Relaxed structures: amorphous Al52Y40Si8 oxide

A learned potential made each cell by melting and quenching, and DFT then relaxed it at 0 K.

A cell of the glass, with its volume free (Al20O60Si3Y16), relaxed in r2SCAN+rVV10:
99
Lattice="10.8664 0 0 0 10.8664 0 0 0 10.8664" pbc="T T T"
O 10.078 9.041 0.037
Al 6.198 10.768 0.035
O 9.321 6.635 0.126
O 8.801 3.771 0.34
O 10.617 1.567 0.379
O 6.077 7.52 0.717
O 1.196 4.5 1.099
Al 5.791 5.836 1.067
Al 9.448 8.028 1.309
O 5.186 2.98 1.416
O 7.069 0.521 1.465
Y 1.481 2.143 1.553
Y 7.325 2.807 1.774
O 7.3 5.26 1.779
Y 10.042 5.15 1.903
O 2.656 8.519 1.931
O 3.372 1.159 2.169
O 10.764 7.313 2.274
O 4.705 6.073 2.381
O 8.14 8.25 2.434
Si 4.315 2.348 2.66
O 5.191 10.069 2.707
Al 1.531 7.567 2.912
Y 5.839 8.089 2.863
O 10.766 3.22 2.997
Al 6.555 0.257 3.138
O 1.123 0.583 3.335
O 3.316 3.528 3.251
Al 3.646 5.29 3.454
O 2.01 5.957 3.454
O 9.698 10.222 3.483
Al 7.335 5.37 3.578
Y 3.258 10.261 3.601
O 5.302 1.58 3.762
O 7.724 1.596 3.755
O 6.543 3.862 3.785
O 9.061 5.241 3.912
Al 8.62 8.949 3.973
Y 9.9 1.553 4.077
Al 0.426 10.045 4.11
O 1.506 8.727 4.262
O 6.821 6.819 4.414
O 7.154 9.882 4.354
Y 1.179 4.223 4.645
Al 6.479 2.531 4.904
O 4.125 5.43 5.119
O 4.762 8.734 5.117
O 9.468 8.153 5.275
O 3.008 0.674 5.726
O 0.241 2.376 5.672
Al 6.108 9.668 5.775
O 0.291 10.662 5.784
Y 9.044 6.135 5.945
O 5.036 2.85 6.061
O 0.116 5.282 6.157
Al 1.384 1.114 6.28
O 7.735 2.574 6.288
Y 5.51 6.831 6.257
Al 3.951 4.226 6.396
O 7.02 5.16 6.39
O 5.88 0.357 6.547
O 2.329 3.613 6.5
Al 4.372 1.297 6.659
O 6.928 8.578 6.847
Y 10.62 8.927 6.966
Si 7.525 3.892 7.254
Y 0.181 3.561 7.539
O 4.512 5.298 7.676
O 8.943 4.537 7.828
O 1.189 1.327 8.045
O 9.017 10.081 8.014
Y 7.507 1.021 8.23
O 3.959 1.513 8.342
O 9.331 7.424 8.341
Al 7.859 8.616 8.382
O 6.728 3.464 8.571
O 0.756 8.782 8.845
O 9.428 1.941 8.876
O 6.768 7.238 8.992
Al 2.488 1.239 9.28
Al 4.258 5.873 9.28
O 4.145 7.584 9.443
O 0.3 4.079 9.667
Y 7.913 5.533 9.704
O 7.043 9.662 9.677
Y 10.614 10.815 9.691
Al 10.516 7.633 9.773
O 2.931 4.918 9.865
O 6.314 1.403 10.025
Y 4.785 2.959 9.964
Al 5.705 8.321 10.053
O 1.897 10.77 10.234
Al 9.944 2.844 10.286
O 1.045 6.616 10.274
O 5.544 5.131 10.354
O 2.745 2.399 10.548
Si 1.434 5.036 10.46
Y 2.667 8.823 10.618
O 4.759 9.762 10.704

A cell of the glass, with its volume free (Al20O60Si3Y16), relaxed in r2SCAN+rVV10:
99
Lattice="10.8604 0 0 0 10.8604 0 0 0 10.8604" pbc="T T T"
O 10.657 6.029 0.154
Si 10.17 4.472 0.428
Y 0.242 1.703 0.582
O 8.566 4.524 0.582
Si 2.806 6.856 0.748
O 0.775 10.284 0.732
O 6.414 9.433 0.933
Y 6.971 2.995 1.126
O 4.414 7.191 1.126
O 8.499 7.168 1.092
O 3.643 10.338 1.17
Si 3.103 2.471 1.477
Y 10.618 8.092 1.455
O 4.709 2.218 1.556
Al 8.827 0.259 1.68
O 10.853 3.8 1.725
O 5.95 4.933 1.768
Al 7.57 8.483 1.801
Al 2.076 10.454 1.918
O 7.324 1.04 2.067
O 2.113 1.363 2.202
O 2.044 6.857 2.191
O 8.975 9.456 2.171
O 2.895 3.869 2.296
Y 5.37 0.161 2.425
O 10.076 1.163 2.493
Y 8.012 5.652 2.723
Al 5.037 7.366 2.806
O 6.743 7.494 3.01
O 7.883 3.57 3.121
Y 1.169 4.902 3.239
O 10.13 6.596 3.176
O 1.52 9.404 3.286
O 4.167 8.807 3.407
Y 4.76 3.834 3.586
Al 2.649 7.771 3.887
O 4.165 6.416 4.029
O 5.233 1.828 4.129
Y 9.19 2.275 4.059
O 6.092 10.195 4.33
O 0.025 3.56 4.508
O 1.466 6.681 4.692
Al 10.629 7.14 4.783
O 6.124 4.99 4.933
Al 4.677 9.422 5.129
Al 1.234 9.799 5.055
Al 6.067 0.828 5.26
O 3.14 3.596 5.307
O 10.713 8.78 5.461
O 2.792 8.987 5.482
O 7.638 1.505 5.653
Al 5.186 6.4 5.651
O 1.118 0.459 5.929
O 9.53 6.418 5.937
Y 1.203 2.907 6.102
O 5.128 8.081 6.133
O 4.866 0.02 6.371
Al 6.724 4.553 6.515
O 3.894 5.795 6.773
O 10.05 1.911 6.946
O 8.307 3.924 6.866
Al 3.805 4.078 6.855
Al 8.355 2.145 7.112
Al 9.6 5.131 7.115
O 6.544 6.16 7.064
O 5.488 3.475 7.226
O 0.358 4.554 7.193
Al 0.196 0.601 7.441
Y 3.214 7.781 7.445
Y 9.813 8.083 7.511
O 7.756 8.599 8.016
O 2.642 3.568 8.096
Al 4.562 10.762 8.084
O 1.164 7.56 8.23
O 10.173 10.184 8.156
Al 6.542 7.371 8.319
O 7.351 1.617 8.433
O 9.555 6.055 8.627
O 3.231 9.726 8.616
O 4.295 1.539 8.719
Al 5.819 2.483 8.701
O 1.324 1.042 8.762
O 4.872 7.406 9.018
Al 2.674 2.138 9.125
Y 1.054 5.365 9.07
O 5.84 10.272 9.163
Y 8.027 10.335 9.361
Y 1.075 9.497 9.548
O 7.179 6.592 9.803
O 5.92 3.528 10.055
O 10.756 3.597 10.051
O 9.819 8.395 10.079
Al 8.923 6.765 10.217
Y 5.367 5.565 10.545
Y 4.587 9.101 10.526
O 2.898 5.601 10.594
O 2.485 2.47 10.823
O 2.247 8.148 10.84
O 9.129 0.715 10.857

A cell of the glass, with its volume free (Al21O62Si4Y15), relaxed in r2SCAN+rVV10:
102
Lattice="10.8983 0 0 0 10.8983 0 0 0 10.8983" pbc="T T T"
O 4.993 3.819 0.081
O 10.692 6.585 0.145
Al 4.108 8.105 0.327
O 7.386 2.701 0.365
Al 3.851 5.129 0.37
Y 0.501 2.869 0.513
O 7.683 7.074 0.527
O 6.58 10.727 0.523
O 2.522 2.078 0.859
O 3.936 10.513 0.876
O 0.918 10.876 0.976
Y 0.497 8.417 1.228
Al 2.595 0.475 1.523
Y 7.188 8.962 1.545
O 8.983 4.876 1.587
Al 10.54 5.658 1.598
O 9.727 2.287 1.751
Al 8.137 3.237 1.824
O 5.03 8.08 1.832
Al 7.617 5.987 1.873
O 9.509 9.233 1.873
O 0.786 4.411 1.993
O 3.792 5.324 2.134
O 6.646 4.599 2.215
O 2.201 8.705 2.639
Y 9.552 0.399 2.746
O 10.802 6.809 2.888
Al 5.094 4.443 2.977
O 2.533 0.307 3.33
O 7.625 7.119 3.267
O 7.788 2.449 3.418
O 7.778 10.065 3.428
Y 3.819 7.377 3.456
O 4.982 2.83 3.651
Si 1.922 9.752 3.863
Y 0.97 4.915 4.087
Y 9.517 8.286 4.095
O 0.318 9.784 4.124
O 5.236 5.711 4.34
O 10.055 1.448 4.671
Al 6.376 2.293 4.722
Al 9.004 2.844 4.689
Al 6.585 6.827 4.692
O 9.818 4.395 4.832
O 5.608 8.439 4.791
O 2.455 6.234 4.866
Al 6.83 9.875 4.862
O 2.871 9.068 5.031
O 6.039 0.534 5.137
Y 3.59 1.527 5.072
O 2.34 3.391 5.219
O 10.507 6.922 5.669
O 7.612 6.021 5.815
O 8.134 9.117 5.827
O 7.735 2.731 5.856
Al 9.314 5.683 5.989
O 1.61 0.741 6.092
Al 10.802 1.037 6.202
O 5.23 2.824 6.172
Y 3.948 4.998 6.16
Al 4.383 9.044 6.279
Y 1.634 7.535 6.489
O 3.952 10.775 6.717
Al 1.789 3.064 6.882
O 3.886 7.449 6.921
O 0.082 2.72 6.989
O 5.882 9.237 7.263
O 10.09 0.116 7.434
Y 7.023 4.071 7.443
O 2.047 4.703 7.514
Al 7.654 9.186 7.54
Al 2.394 0.185 7.647
Y 5.808 0.864 7.587
O 9.268 5.045 7.626
O 5.354 5.355 7.647
O 2.963 2.078 7.735
O 2.005 9.312 7.851
Al 9.976 3.533 8.184
O 7.645 10.75 8.378
O 8.631 2.511 8.452
O 7.806 7.737 8.501
O 1.134 6.878 8.62
Y 5.523 7.251 8.606
Al 9.07 0.829 8.652
O 5.914 2.739 8.934
Al 1.432 5.21 9.113
Al 1.552 8.436 9.3
O 1.759 0.558 9.375
O 4.704 0.55 9.476
O 0.034 4.125 9.527
O 7.241 4.848 9.68
Y 8.887 6.34 9.728
Y 3.599 2.412 9.826
O 0.142 9.311 9.952
O 10.135 0.956 10.106
O 5.156 8.979 10.103
Si 0.507 10.871 10.233
Si 6.465 3.53 10.276
O 2.485 4.5 10.329
O 4.406 6.541 10.439
Si 5.175 10.515 10.701
O 2.408 8.286 10.808

A cell of the glass, with its volume free (Al20O60Si3Y16), relaxed in r2SCAN+rVV10:
99
Lattice="10.8193 0 0 0 10.8193 0 0 0 10.8193" pbc="T T T"
Al 3.419 9.391 0.097
Y 6.365 10.153 0.116
O 0.456 1.525 0.209
Si 0.738 5.687 0.186
Y 6.281 6.688 0.635
Al 0.379 10.541 0.715
O 8.327 0.646 0.758
Y 7.743 2.888 0.842
O 1.878 9.599 0.83
O 7.578 8.504 1.05
Al 3.365 2.336 1.087
O 2.06 5.974 1.108
O 4.233 3.927 1.164
O 10.376 6.217 1.166
O 4.556 8.655 1.229
O 10.237 9.183 1.484
Al 0.318 2.293 1.819
O 7.235 4.807 1.811
O 1.908 3.104 1.921
O 9.746 3.317 1.916
Al 2.806 4.649 1.944
O 4.046 1.039 1.975
O 0.496 0.66 2.447
Y 1.056 7.927 2.443
O 6.28 10.522 2.471
O 6.255 2.282 2.634
Y 8.43 9.913 2.627
Y 9.163 5.209 2.83
Si 5.363 0.95 2.948
O 5.561 6.693 2.867
Al 4.573 8.173 2.944
Y 5.568 4.299 3.258
O 3.371 5.026 3.479
O 2.976 7.703 3.588
O 10.735 6.586 3.881
O 8.437 8.124 4.032
Al 0.298 0.151 4.115
O 0.372 9.196 4.129
O 9.361 0.438 4.186
O 5.305 8.813 4.436
O 4.804 0.661 4.511
O 7.289 5.04 4.63
Al 3.144 6.279 4.639
O 9.793 4.221 4.746
Y 6.669 7.123 4.846
Al 9.994 8.097 4.858
O 4.652 3.323 5.062
O 1.271 0.906 5.349
O 7.495 2.351 5.548
Al 0.024 5.444 5.458
Al 5.524 10.176 5.494
Al 8.468 0.907 5.579
Al 8.257 3.895 5.558
O 1.792 5.729 5.615
O 4.492 6.132 5.824
O 7.203 10.512 5.893
Y 3.298 1.792 5.991
O 10.008 6.82 6.21
Al 4.752 4.43 6.362
O 9.748 9.353 6.436
O 9.467 1.4 6.979
O 6.737 7.266 7.019
O 0.287 4.418 7.117
Al 1.937 4.946 7.207
O 5.051 9.658 7.176
O 3.285 3.851 7.301
O 8.59 4.029 7.326
Y 0.576 0.104 7.381
Al 10.217 8.01 7.436
O 2.703 0.229 7.544
O 5.975 4.272 7.578
O 4.979 1.579 7.673
Y 7.497 9.265 7.743
Al 10.046 2.985 7.82
O 1.016 8.475 7.901
Y 7.096 2.215 7.957
Y 4.795 7.451 8.137
O 2.541 6.266 8.214
Al 4.262 0.089 8.27
O 0.757 2.156 8.296
Y 7.591 5.746 8.413
O 8.975 7.76 8.571
Si 1.836 7.538 8.92
O 7.568 0.17 9.078
O 9.087 2.446 9.408
Y 4.594 3.791 9.404
O 6.247 8.462 9.479
O 5.322 5.883 9.589
O 3.103 8.287 9.552
O 10.309 10.294 9.841
Al 9.058 0.737 9.936
Al 1.243 2.593 9.88
O 0.696 6.969 9.942
O 6.346 2.809 10.007
O 4.354 10.586 10.006
O 2.955 2.407 10.206
O 0.786 4.291 10.243
O 8.093 6.062 10.423
Y 9.314 7.877 10.712
